Relaxed structures from a DFT study of Sb on Al's site in YAl3N4 (Cm)

They can include metastable forms and reference structures, such as a clean host or a free molecule. Learned potentials proposed many of the starting structures, and made any amorphous part.

A periodic cell (Al26N36SbY9, charge -1, net moment 1 μB), relaxed in HSE06:
72
Lattice="0 -9.8123 0 9.1326 0 5.0285 -8.6343 -4.9061 5.0669" pbc="T T T"
Y -0.02 -9.812 0.088
N 0.13 -4.907 1.314
N 0.147 -8.133 1.38
N 0.146 -1.681 1.376
Al 1.89 -8.119 2.072
Al 1.841 -4.904 2.058
Al 1.885 -1.686 2.073
Al -1.484 -8.11 2.29
Al -1.485 -1.706 2.288
Al -1.351 -4.907 2.44
N -1.945 -9.814 2.813
N 4.695 -8.174 3.383
N -1.247 -6.559 3.424
N 4.71 -4.907 3.447
N -1.249 -3.255 3.425
N 4.692 -1.639 3.385
N 1.472 -7.945 3.922
N 1.224 -4.898 3.918
N 1.448 -1.837 3.925
N -4.606 -6.518 3.982
N 7.193 -6.548 3.971
N -4.607 -3.294 3.979
N 7.192 -3.264 3.97
N -4.584 -9.812 4.098
Al 6.293 -8.154 4.423
Al 0.382 -6.506 4.437
Al 0.379 -3.295 4.441
Al 6.292 -1.66 4.424
Al -5.457 -11.446 4.53
Al -5.458 -8.179 4.53
Al -5.528 -4.906 4.499
Al 6.308 -4.906 4.487
Sb 0.602 -9.796 4.725
Y -2.53 -9.813 4.946
Y 3.144 -4.913 4.987
Y -2.695 -13.078 5.071
Y 3.34 -11.422 5.148
Y -2.692 -6.551 5.071
Y 3.35 -8.21 5.153
N 5.913 -8.01 6.332
N 5.914 -1.807 6.333
N -2.532 -11.408 6.379
N -2.534 -8.22 6.381
N 3.309 -6.487 6.395
N -2.557 -4.908 6.401
N 3.306 -3.334 6.389
N -5.795 -11.429 6.524
N -5.797 -8.191 6.526
N 0.093 -6.552 6.534
N -5.84 -4.905 6.525
N 6.02 -4.908 6.507
N 0.092 -3.262 6.535
N 3.532 -9.82 6.553
N 0.188 -9.816 7.007
Al 5.022 -6.486 7.112
Al 5.02 -3.329 7.109
Al -0.873 -11.446 7.222
Al 5.319 -9.816 7.214
Al -0.873 -8.182 7.221
Al -0.862 -4.907 7.17
Al -4.028 -11.424 7.492
Al -4.03 -8.202 7.493
Al 1.876 -6.53 7.534
Al -4.063 -4.907 7.494
Al 1.876 -3.289 7.533
Al 2.041 -9.817 7.655
N 1.959 -4.909 8.548
N 2.083 -11.5 8.552
N 2.083 -8.133 8.551
N -1.427 -4.907 9.034
Y 0.515 -11.448 10.062
Y 0.514 -8.178 10.062

A periodic cell (Al26N36SbY9, charge -2), relaxed in HSE06:
72
Lattice="0 -9.8123 0 9.1326 0 5.0285 -8.6343 -4.9061 5.0669" pbc="T T T"
Y -0.025 -9.814 0.068
N 0.143 -8.102 1.31
N 0.126 -4.908 1.284
N 0.143 -1.715 1.306
Al 1.875 -8.1 2.032
Al 1.838 -4.905 2.035
Al 1.871 -1.71 2.032
Al -1.458 -8.103 2.272
Al -1.458 -1.711 2.269
Al -1.354 -4.905 2.416
N -1.883 -9.813 2.811
N 4.661 -8.184 3.402
N -1.254 -6.551 3.41
N 4.691 -4.906 3.447
N -1.256 -3.26 3.412
N 4.659 -1.627 3.404
N 1.454 -7.918 3.845
N 1.435 -1.876 3.846
N 1.217 -4.9 3.9
N 7.188 -9.814 3.976
N 7.125 -6.575 4.009
N -4.587 -6.513 3.98
N -4.588 -3.299 3.977
N 7.122 -3.239 4.008
N -4.504 -9.813 4.139
Al 0.381 -6.514 4.397
Al 0.377 -3.292 4.4
Al -5.423 -11.433 4.525
Al -5.422 -8.193 4.527
Al 6.258 -8.17 4.455
Al -5.517 -4.907 4.493
Al 6.28 -4.907 4.499
Al 6.256 -1.645 4.456
Sb 0.741 -9.799 4.775
Y -2.43 -9.812 4.958
Y 3.129 -4.912 4.978
Y -2.685 -13.076 5.073
Y -2.681 -6.554 5.073
Y 3.28 -11.389 5.162
Y 3.29 -8.238 5.167
N -2.543 -11.411 6.39
N -2.545 -8.216 6.392
N 5.933 -8.014 6.362
N 3.312 -6.488 6.379
N -2.571 -4.908 6.406
N 3.309 -3.329 6.372
N 5.933 -1.802 6.362
N -5.784 -11.424 6.506
N -5.786 -8.199 6.508
N -5.85 -4.906 6.499
N 6.007 -4.907 6.509
N 3.608 -9.817 6.602
N 0.086 -6.561 6.554
N 0.085 -3.253 6.554
Al 5.023 -6.497 7.108
Al 5.02 -3.317 7.105
Al 5.355 -9.815 7.244
Al -0.873 -4.907 7.179
Al -0.904 -11.427 7.273
N 0.118 -9.815 7.316
Al -0.905 -8.2 7.273
Al -4.041 -11.428 7.5
Al -4.042 -8.196 7.501
Al 1.888 -6.531 7.531
Al -4.087 -4.906 7.496
Al 1.888 -3.284 7.529
Al 2.035 -9.813 7.634
N 2.131 -11.504 8.544
N 2.133 -8.123 8.545
N 1.971 -4.906 8.537
Y 0.499 -11.419 9.982
Y 0.497 -8.21 9.981

A periodic cell (Al26N36SbY9, charge -3, net moment 1 μB), relaxed in HSE06:
72
Lattice="0 -9.8123 0 9.1326 0 5.0285 -8.6343 -4.9061 5.0669" pbc="T T T"
Y -0.017 -9.814 0.071
N 0.148 -8.101 1.315
N 0.113 -4.917 1.254
N 0.135 -1.731 1.285
Al 1.887 -8.053 2.04
Al 1.82 -4.904 2.019
Al 1.874 -1.709 2.01
Al -1.451 -8.115 2.275
Al -1.467 -1.719 2.258
Al -1.354 -4.91 2.406
N -1.876 -9.825 2.806
N 4.662 -8.199 3.404
N -1.262 -6.554 3.399
N -1.283 -3.261 3.39
N 4.652 -1.631 3.399
N 4.656 -4.911 3.458
N 1.639 -7.641 3.791
N 1.483 -1.925 3.799
N 1.152 -4.84 3.873
N 7.179 -9.823 3.997
N 7.11 -6.58 4.01
N -4.577 -6.521 3.984
N -4.576 -3.311 3.969
N 7.085 -3.245 4.014
N -4.503 -9.818 4.106
Al 0.39 -6.494 4.345
Al 0.355 -3.249 4.375
Al -5.415 -11.437 4.503
Al -5.414 -8.204 4.524
Al 6.243 -8.176 4.463
Al -5.509 -4.912 4.496
Al 6.255 -4.919 4.502
Al 6.239 -1.647 4.463
Sb 0.61 -10.056 4.978
Y -2.433 -9.831 4.959
Y 3.052 -4.985 4.951
Y -2.677 -13.068 5.082
Y 3.223 -8.267 5.126
Y -2.671 -6.566 5.074
Y 3.269 -11.422 5.162
N -5.776 -11.402 6.439
N -2.582 -11.412 6.414
N -2.56 -8.229 6.394
N 5.942 -8.026 6.37
N 3.315 -6.527 6.388
N -2.575 -4.916 6.405
N 3.302 -3.386 6.353
N 5.916 -1.814 6.362
N -5.783 -8.204 6.487
N -5.845 -4.902 6.487
N 6.007 -4.925 6.507
N 3.601 -9.839 6.581
N 0.075 -6.559 6.603
N 0.067 -3.291 6.608
Al 5.019 -6.516 7.103
Al 5.012 -3.345 7.095
Al 5.348 -9.819 7.233
Al -0.883 -4.921 7.202
Al -0.918 -11.432 7.256
Al -0.925 -8.187 7.279
N 0.096 -9.791 7.402
Al -4.081 -11.438 7.505
Al -4.058 -8.204 7.503
Al 1.892 -6.55 7.539
Al -4.094 -4.912 7.496
Al 1.882 -3.308 7.518
Al 2.043 -9.834 7.623
N 2.137 -11.526 8.525
N 2.146 -8.144 8.546
N 1.983 -4.923 8.545
Y 0.482 -8.223 9.947
Y 0.496 -11.432 9.959

A periodic cell (Al26N36SbY9, charge -4), relaxed in HSE06:
72
Lattice="0 -9.8123 0 9.1326 0 5.0285 -8.6343 -4.9061 5.0669" pbc="T T T"
Y -0.013 -0.08 0.032
N 0.133 -5.05 1.193
N 0.177 -8.134 1.303
N 0.195 -1.855 1.35
Al 2.091 -4.846 1.757
Al 2.009 -8.064 1.937
Al 2.122 -1.566 1.895
Al -1.603 -4.918 2.147
Al -1.653 -1.693 2.105
Al -1.528 -8.159 2.174
N -1.891 -9.845 2.766
Al 0.422 -6.269 3.089
N -1.402 -3.291 3.063
Al 0.417 -3.057 3.061
N -1.369 -6.506 3.155
N 1.224 -4.644 3.446
N 4.635 -1.623 3.378
N 4.576 -8.203 3.476
N 4.491 -4.892 3.468
N 1.691 -7.377 3.604
N 1.63 -1.823 3.622
N -4.422 -6.514 4.024
N -4.354 -3.298 4.035
N -4.407 -9.802 4.09
N 6.91 -6.533 4.161
N 6.92 -3.307 4.168
N 6.984 -9.832 4.294
Al -5.256 -11.444 4.503
Al -5.278 -8.182 4.509
Al 6.13 -1.672 4.534
Al 6.098 -8.162 4.594
Al -5.308 -4.878 4.554
Al 6.058 -4.925 4.56
Y 2.793 -5.039 4.917
Y -2.358 -9.836 4.979
Sb 0.54 -10.494 5.12
Y 2.944 -8.279 5.084
Y -2.463 -6.528 5.075
Y -2.336 -3.22 5.086
Y 3.245 -11.505 5.21
N -5.654 -11.396 6.36
N -2.477 -8.207 6.411
N -5.632 -8.123 6.4
N 3.184 -6.576 6.405
N 3.203 -3.484 6.404
N 5.723 -1.808 6.387
N -2.583 -11.418 6.475
N 3.518 -9.817 6.531
N 5.835 -8.035 6.457
N -2.449 -4.878 6.46
N 5.8 -4.942 6.477
N -5.686 -4.83 6.472
Al 4.904 -6.536 7.114
Al 4.921 -3.374 7.142
Al 5.259 -9.788 7.231
Al -0.985 -11.442 7.457
Al -4.002 -8.182 7.523
Al -0.959 -8.198 7.484
N 0.048 -6.564 7.485
Al -4 -4.877 7.541
N 0.031 -13.109 7.622
Al -4.09 -11.455 7.556
Al -0.94 -4.923 7.593
Al 2.061 -9.875 7.685
N 0.09 -9.797 7.715
Al 1.919 -3.341 7.718
Al 1.93 -6.565 7.754
N 2.298 -11.52 8.607
N 2.26 -8.203 8.652
N 2.197 -4.947 8.739
Y 0.455 -11.551 9.783
Y 0.458 -8.315 9.845

A periodic cell (Al26N36SbY9, charge +2), relaxed in DD-RSH-CAM:
72
Lattice="0 -9.8123 0 9.1326 0 5.0285 -8.6343 -4.9061 5.0669" pbc="T T T"
N 0.142 -4.908 1.33
N 0.142 -8.184 1.362
N 0.142 -1.632 1.361
Al 1.879 -8.169 2.015
Al 1.88 -1.643 2.011
Al 1.844 -4.906 2.071
Al -1.379 -8.119 2.398
Al -1.337 -4.909 2.438
Al -1.376 -1.696 2.4
N -1.28 -9.813 3.422
N 4.728 -8.177 3.409
N -1.216 -6.544 3.441
N 4.712 -4.907 3.421
N -1.216 -3.273 3.439
N 4.728 -1.637 3.409
N -4.699 -9.811 3.929
N 1.329 -1.677 3.947
N 1.323 -8.137 3.952
N -4.64 -6.537 3.964
N 1.292 -4.903 3.952
N -4.64 -3.272 3.965
Al 6.337 -8.181 4.424
Al 6.321 -4.906 4.446
Al 6.337 -1.628 4.426
Al -5.541 -11.468 4.466
Sb 0.395 -9.818 4.505
Al -5.541 -8.155 4.464
Al 0.368 -6.48 4.482
Al -5.53 -4.905 4.452
Al 0.367 -3.329 4.482
Y -2.819 -9.815 5.049
Y 3.29 -8.155 5.043
Y -2.72 -6.538 5.046
Y 3.225 -4.907 5.036
Y -2.718 -3.273 5.045
Y 3.289 -1.66 5.043
Y -8.629 -11.454 5.066
Y -8.629 -8.174 5.066
Y -8.627 -4.908 5.066
N 3.345 -9.814 6.341
N -2.567 -11.436 6.371
N -2.566 -8.191 6.371
N 3.354 -6.535 6.381
N -2.559 -4.907 6.381
N 3.354 -3.28 6.382
N -5.817 -11.448 6.519
N 0.104 -9.809 6.542
N -5.816 -8.177 6.517
N 6.007 -8.176 6.489
N 0.097 -6.543 6.493
N -5.82 -4.905 6.522
N 6.026 -4.906 6.496
N 0.098 -3.27 6.494
N 6.009 -1.635 6.491
Al 5.044 -9.812 7.107
Al 5.049 -6.522 7.131
Al -0.868 -4.906 7.132
Al 5.05 -3.289 7.132
Al -0.899 -11.502 7.153
Al -0.901 -8.12 7.157
Al -4.031 -11.447 7.506
Al -4.031 -8.18 7.506
Al 1.877 -6.537 7.489
Al -4.025 -4.907 7.498
Al 1.878 -3.278 7.49
Al 1.985 -9.814 7.562
N 1.986 -11.459 8.48
N 1.985 -8.169 8.479
N 1.983 -4.907 8.478
N -1.416 -11.447 9.001
N -1.417 -8.175 9.004
N -1.409 -4.905 9.001

A periodic cell (Al26N36SbY9, charge +1, net moment 1 μB), relaxed in DD-RSH-CAM:
72
Lattice="0 -9.8123 0 9.1326 0 5.0285 -8.6343 -4.9061 5.0669" pbc="T T T"
N 0.146 -8.158 1.31
N 0.147 -4.908 1.319
N 0.146 -1.657 1.31
Al 1.88 -8.154 1.991
Al 1.88 -1.657 1.99
Al 1.851 -4.905 2.056
Al -1.392 -8.121 2.336
Al -1.391 -1.698 2.337
Al -1.333 -4.91 2.427
N -1.322 -9.815 3.234
N 4.702 -8.185 3.406
N -1.218 -6.556 3.417
N 4.705 -4.908 3.434
N -1.218 -3.263 3.417
N 4.703 -1.631 3.405
N 1.337 -8.123 3.873
N 1.278 -4.904 3.936
N 1.338 -1.684 3.873
N -4.642 -9.81 3.953
N 7.165 -6.565 3.985
N -4.605 -6.529 3.963
N -4.605 -3.279 3.963
N 7.166 -3.243 3.985
Al 6.303 -8.19 4.442
Al 0.379 -6.505 4.45
Al 0.379 -3.304 4.449
Al 6.303 -1.619 4.442
Al -5.496 -11.469 4.489
Sb 0.331 -9.81 4.453
Al -5.496 -8.153 4.489
Al -5.511 -4.905 4.451
Al 6.302 -4.905 4.474
Y -2.729 -9.812 5.018
Y 3.256 -8.17 5.047
Y 3.203 -4.908 5.03
Y 3.257 -1.645 5.046
Y -2.691 -6.548 5.053
Y -2.692 -3.266 5.053
N -2.56 -11.422 6.378
N 3.323 -9.815 6.373
N -2.56 -8.203 6.379
N 3.349 -6.536 6.371
N -2.558 -4.907 6.383
N 3.349 -3.28 6.37
N -5.796 -11.44 6.515
N -5.796 -8.184 6.513
N 5.975 -8.17 6.468
N 0.097 -6.555 6.505
N -5.823 -4.906 6.492
N 6.019 -4.905 6.506
N 0.097 -3.255 6.505
N 5.974 -1.642 6.468
N 0.099 -9.811 7.018
Al 5.041 -9.812 7.115
Al 5.045 -6.524 7.122
Al -0.864 -4.905 7.137
Al 5.045 -3.287 7.122
Al -0.908 -11.469 7.219
Al -0.908 -8.153 7.218
Al -4.031 -11.442 7.507
Al -4.031 -8.187 7.506
Al 1.89 -6.545 7.498
Al -4.042 -4.908 7.487
Al 1.89 -3.273 7.498
Al 1.963 -9.815 7.619
N 2.053 -11.485 8.519
N 2.053 -8.145 8.518
N 2.003 -4.909 8.471
N -1.422 -4.904 9.007
Y 0.499 -11.434 10.052
Y 0.5 -8.193 10.052
Y 0.512 -4.907 10.076

A periodic cell (Al26N36SbY9), relaxed in DD-RSH-CAM:
72
Lattice="0 -9.8123 0 9.1326 0 5.0285 -8.6343 -4.9061 5.0669" pbc="T T T"
Y -0.021 -9.812 0.083
N 0.133 -4.907 1.319
N 0.137 -8.163 1.42
N 0.136 -1.65 1.417
Al 1.882 -8.164 2.094
Al 1.835 -4.905 2.064
Al 1.878 -1.644 2.093
Al -1.519 -8.118 2.282
Al -1.519 -1.696 2.282
Al -1.335 -4.907 2.449
N -2.036 -9.813 2.8
N 4.72 -8.168 3.345
N 4.72 -1.643 3.348
N -1.229 -6.572 3.424
N 4.727 -4.906 3.431
N -1.229 -3.242 3.423
N 1.239 -4.902 3.929
N -4.696 -9.812 4.041
N 1.446 -8.114 4.016
N -4.621 -6.525 3.97
N -4.621 -3.287 3.968
N 1.434 -1.684 4.016
Al 6.318 -8.143 4.373
Al 6.318 -1.669 4.375
Al -5.507 -11.464 4.512
Al -5.507 -8.162 4.511
Al 0.387 -6.527 4.464
Al -5.537 -4.907 4.483
Al 6.331 -4.906 4.454
Al 0.385 -3.28 4.465
Sb 0.383 -9.803 4.637
Y -2.677 -9.815 4.924
Y 3.169 -4.91 4.986
Y -2.7 -13.074 5.052
Y -8.614 -11.465 5.07
Y -8.614 -8.16 5.07
Y 3.42 -8.172 5.137
Y -2.699 -6.551 5.053
Y 3.413 -1.649 5.132
N 5.892 -7.998 6.287
N 5.892 -1.817 6.289
N -2.523 -11.399 6.352
N -2.524 -8.227 6.353
N 3.303 -6.477 6.394
N -2.549 -4.907 6.373
N 3.301 -3.342 6.391
N -5.819 -11.447 6.548
N 3.468 -9.819 6.462
N -5.822 -8.175 6.547
N 0.093 -6.548 6.509
N -5.837 -4.905 6.525
N 6.03 -4.907 6.503
N 0.092 -3.266 6.509
N 0.27 -9.814 6.773
Al 5.017 -6.472 7.103
Al -0.862 -4.907 7.144
Al 5.016 -3.341 7.101
Al -0.851 -11.451 7.17
Al 5.275 -9.816 7.166
Al -0.853 -8.173 7.171
Al -4.015 -11.423 7.474
Al -4.017 -8.202 7.474
Al 1.864 -6.525 7.52
Al -4.042 -4.906 7.47
Al 1.864 -3.292 7.52
Al 2.054 -9.816 7.636
N 2.035 -11.494 8.535
N 2.034 -8.137 8.533
N 1.951 -4.908 8.541
N -1.397 -11.436 8.992
N -1.397 -8.187 8.992
N -1.415 -4.906 9.008

A periodic cell (Al26N36SbY9, charge -1, net moment 1 μB), relaxed in DD-RSH-CAM:
72
Lattice="0 -9.8123 0 9.1326 0 5.0285 -8.6343 -4.9061 5.0669" pbc="T T T"
Y -0.019 -9.812 0.082
N 0.13 -4.908 1.314
N 0.144 -8.137 1.377
N 0.143 -1.678 1.373
Al 1.884 -8.12 2.072
Al 1.838 -4.904 2.059
Al 1.88 -1.685 2.073
Al -1.485 -8.114 2.29
Al -1.484 -1.701 2.288
Al -1.348 -4.906 2.44
N -1.957 -9.814 2.815
N 4.698 -8.174 3.384
N -1.246 -6.558 3.423
N 4.711 -4.906 3.448
N -1.247 -3.254 3.424
N 4.696 -1.638 3.387
N 1.473 -7.943 3.921
N 1.226 -4.899 3.919
N 1.451 -1.841 3.925
N -4.605 -6.519 3.981
N 7.194 -6.548 3.971
N -4.605 -3.293 3.978
N 7.193 -3.265 3.97
N 7.207 -0.001 3.967
N -4.59 -9.812 4.101
Al 6.292 -8.153 4.422
Al 0.382 -6.506 4.43
Al 0.379 -3.297 4.434
Al 6.291 -1.662 4.424
Al -5.461 -11.447 4.528
Al -5.461 -8.179 4.528
Al -5.524 -4.906 4.496
Al 6.308 -4.907 4.483
Sb 0.607 -9.798 4.73
Y -2.539 -9.814 4.949
Y 3.146 -4.912 4.987
Y -2.695 -13.078 5.069
Y 3.342 -11.424 5.148
Y -2.692 -6.551 5.07
Y 3.351 -8.208 5.153
N 5.916 -8.007 6.332
N 5.916 -1.809 6.333
N -2.533 -11.409 6.379
N -2.535 -8.219 6.381
N 3.31 -6.488 6.393
N -2.558 -4.909 6.398
N 3.308 -3.333 6.388
N -5.798 -11.431 6.527
N -5.8 -8.19 6.529
N 0.092 -6.552 6.54
N -5.84 -4.905 6.528
N 6.019 -4.907 6.508
N 0.091 -3.263 6.541
N 3.535 -9.82 6.551
N 0.189 -9.817 7.007
Al 5.021 -6.486 7.11
Al 5.019 -3.328 7.107
Al -0.876 -11.447 7.223
Al 5.317 -9.815 7.215
Al -0.877 -8.181 7.223
Al -0.867 -4.908 7.171
Al -4.026 -11.424 7.494
Al -4.028 -8.201 7.495
Al 1.882 -6.529 7.534
Al -4.057 -4.907 7.495
Al 1.882 -3.288 7.534
Al 2.046 -9.816 7.655
N 1.967 -4.909 8.547
N 2.083 -11.498 8.553
N 2.082 -8.133 8.553
Y 0.514 -11.448 10.063
Y 0.513 -8.179 10.063

A periodic cell (Al26N36SbY9, charge -2), relaxed in DD-RSH-CAM:
72
Lattice="0 -9.8123 0 9.1326 0 5.0285 -8.6343 -4.9061 5.0669" pbc="T T T"
Y -0.02 -9.812 0.056
N 0.14 -8.107 1.308
N 0.125 -4.908 1.282
N 0.139 -1.709 1.304
Al 1.871 -8.1 2.029
Al 1.835 -4.905 2.03
Al 1.867 -1.71 2.03
Al -3.78 -9.814 2.218
Al -1.461 -8.108 2.266
Al -1.46 -1.709 2.267
Al -1.354 -4.908 2.412
N -1.89 -9.815 2.814
N 4.666 -8.184 3.406
N -1.251 -6.553 3.405
N 4.692 -4.908 3.45
N -1.252 -3.263 3.406
N 4.664 -1.63 3.408
N 1.452 -7.925 3.843
N 1.438 -1.869 3.844
N 1.216 -4.9 3.895
N 7.187 -9.812 3.975
N 7.122 -6.573 4.009
N -4.585 -6.512 3.981
N -4.585 -3.299 3.978
N 7.12 -3.238 4.007
N -4.512 -9.812 4.139
Al 0.381 -6.515 4.381
Al 0.38 -3.289 4.384
Al -5.422 -11.435 4.527
Al -5.424 -8.19 4.529
Al 6.259 -8.167 4.456
Al -5.516 -4.906 4.493
Al 6.28 -4.905 4.496
Al 6.258 -1.645 4.457
Sb 0.749 -9.801 4.767
Y -2.446 -9.815 4.962
Y 3.126 -4.911 4.984
Y -2.678 -13.072 5.072
Y -2.676 -6.555 5.073
Y 3.282 -11.375 5.159
Y 3.289 -8.252 5.163
N -2.543 -11.412 6.393
N -2.546 -8.216 6.393
N 5.928 -8.011 6.363
N 3.31 -6.495 6.378
N -2.575 -4.908 6.407
N 3.31 -3.322 6.373
N 5.931 -1.803 6.364
N -5.786 -11.426 6.51
N -5.787 -8.197 6.512
N -5.849 -4.906 6.503
N 6.003 -4.907 6.508
N 0.087 -13.065 6.563
N 3.608 -9.816 6.606
N 0.087 -6.558 6.563
Al 5.019 -6.495 7.108
Al 5.019 -3.317 7.105
Al -0.878 -4.906 7.179
Al -0.907 -11.424 7.276
N 0.116 -9.813 7.328
Al -0.908 -8.201 7.274
Al -4.038 -11.43 7.502
Al -4.039 -8.197 7.503
Al 1.893 -6.533 7.535
Al -4.083 -4.908 7.503
Al 1.894 -3.284 7.533
Al 2.033 -9.815 7.638
N 2.137 -11.506 8.546
N 2.137 -8.125 8.546
N 1.98 -4.908 8.536
Y 0.5 -11.419 9.98
Y 0.498 -8.209 9.98

A periodic cell (Al26N36SbY9, charge -3, net moment 1 μB), relaxed in DD-RSH-CAM:
72
Lattice="0 -9.8123 0 9.1326 0 5.0285 -8.6343 -4.9061 5.0669" pbc="T T T"
Y -0.012 -9.813 0.061
N 0.144 -8.104 1.311
N 0.113 -4.916 1.254
N 0.133 -1.723 1.286
Al 1.884 -8.049 2.036
Al 1.821 -4.904 2.013
Al 1.873 -1.707 2.008
Al -1.455 -8.119 2.271
Al -1.472 -1.71 2.254
Al -1.357 -4.909 2.401
N -1.892 -9.823 2.808
N 4.663 -8.2 3.406
N -1.262 -6.552 3.393
N -1.283 -3.26 3.382
N 4.658 -1.633 3.398
N 4.654 -4.911 3.46
N 1.647 -7.628 3.78
N 1.492 -1.932 3.797
N 1.157 -4.838 3.867
N 7.176 -9.824 4.003
N 7.107 -6.58 4.012
N -4.572 -6.523 3.985
N -4.57 -3.309 3.972
N 7.086 -3.249 4.018
N -4.508 -9.817 4.109
Al 0.394 -6.489 4.314
Al 0.357 -3.252 4.348
Al -5.416 -11.438 4.503
Al -5.415 -8.202 4.523
Al 6.238 -8.174 4.465
Al -5.503 -4.913 4.497
Al 6.251 -4.921 4.501
Al 6.239 -1.651 4.462
Sb 0.611 -10.075 4.97
Y -2.445 -9.832 4.963
Y 3.051 -4.985 4.955
Y -2.67 -13.068 5.083
Y 3.218 -8.261 5.121
Y -2.666 -6.569 5.074
Y 3.279 -11.424 5.163
N -5.776 -11.403 6.438
N -2.584 -11.414 6.416
N -2.557 -8.23 6.395
N 5.941 -8.023 6.371
N 3.313 -6.529 6.388
N -2.575 -4.918 6.403
N 3.303 -3.385 6.355
N 5.914 -1.815 6.361
N -5.784 -8.202 6.488
N -5.84 -4.902 6.488
N 6.001 -4.925 6.507
N 3.595 -9.836 6.58
N 0.073 -6.559 6.625
N 0.066 -3.294 6.629
Al 5.015 -6.517 7.101
Al 5.01 -3.345 7.096
Al 5.34 -9.816 7.235
Al -0.888 -4.923 7.207
Al -0.923 -11.433 7.263
Al -0.926 -8.19 7.286
N 0.096 -9.795 7.398
Al -4.079 -11.439 7.507
Al -4.054 -8.204 7.504
Al 1.897 -6.549 7.544
Al -4.087 -4.913 7.497
Al 1.888 -3.308 7.523
Al 2.043 -9.834 7.63
N 2.139 -11.526 8.531
N 1.996 -4.923 8.548
N 2.145 -8.143 8.552
Y 0.494 -11.429 9.959
Y 0.481 -8.221 9.953

A periodic cell (Al26N36SbY9, charge -4), relaxed in DD-RSH-CAM:
72
Lattice="0 -9.8123 0 9.1326 0 5.0285 -8.6343 -4.9061 5.0669" pbc="T T T"
Y -0.016 -0.081 0.028
N 0.136 -5.047 1.196
N 0.178 -8.137 1.301
N 0.194 -1.858 1.358
Al 2.101 -4.848 1.755
Al 2.012 -8.066 1.932
Al 2.124 -1.565 1.897
Al -1.6 -4.916 2.149
Al -1.655 -1.69 2.115
Al -1.528 -8.159 2.175
N -1.903 -9.841 2.767
Al 0.418 -3.07 3.042
Al 0.426 -6.269 3.08
N -1.404 -3.293 3.066
N -1.365 -6.503 3.154
N 1.233 -4.65 3.435
N 4.642 -1.625 3.38
N 4.584 -8.202 3.472
N 4.503 -4.894 3.466
N 1.689 -7.38 3.592
N 1.631 -1.845 3.618
N -4.426 -6.517 4.02
N -4.368 -3.298 4.028
N -4.413 -9.8 4.085
N 6.911 -6.533 4.163
N 6.918 -3.31 4.17
N 6.978 -9.834 4.293
Al -5.263 -11.44 4.498
Al -5.287 -8.183 4.506
Al 6.131 -1.675 4.54
Al 6.1 -8.161 4.593
Al -5.312 -4.883 4.554
Al 6.062 -4.928 4.567
Y 2.803 -5.031 4.92
Y -2.369 -9.829 4.983
Sb 0.546 -10.5 5.103
Y 2.947 -8.267 5.079
Y -2.469 -6.527 5.07
Y -2.357 -3.22 5.082
Y 3.251 -11.5 5.211
N -5.649 -11.398 6.355
N -2.474 -8.202 6.415
N -5.629 -8.124 6.398
N 3.177 -6.573 6.407
N 3.196 -3.474 6.408
N 5.724 -1.809 6.391
N -2.578 -11.418 6.469
N 3.516 -9.812 6.526
N 5.839 -8.028 6.454
N -2.441 -4.877 6.457
N 5.801 -4.943 6.484
N -5.681 -4.831 6.475
Al 4.9 -6.536 7.109
Al 4.916 -3.374 7.135
Al 5.259 -9.781 7.226
Al -0.99 -11.445 7.464
Al -4.001 -8.182 7.523
Al -0.962 -8.201 7.496
N 0.043 -6.564 7.52
Al -3.991 -4.88 7.545
N 0.033 -13.109 7.641
Al -4.081 -11.456 7.551
Al -0.943 -4.917 7.6
Al 2.064 -9.872 7.684
N 0.089 -9.799 7.712
Al 1.916 -3.339 7.726
Al 1.929 -6.564 7.759
N 2.293 -11.515 8.607
N 2.256 -8.205 8.65
N 2.199 -4.947 8.741
Y 0.454 -11.552 9.788
Y 0.457 -8.312 9.846
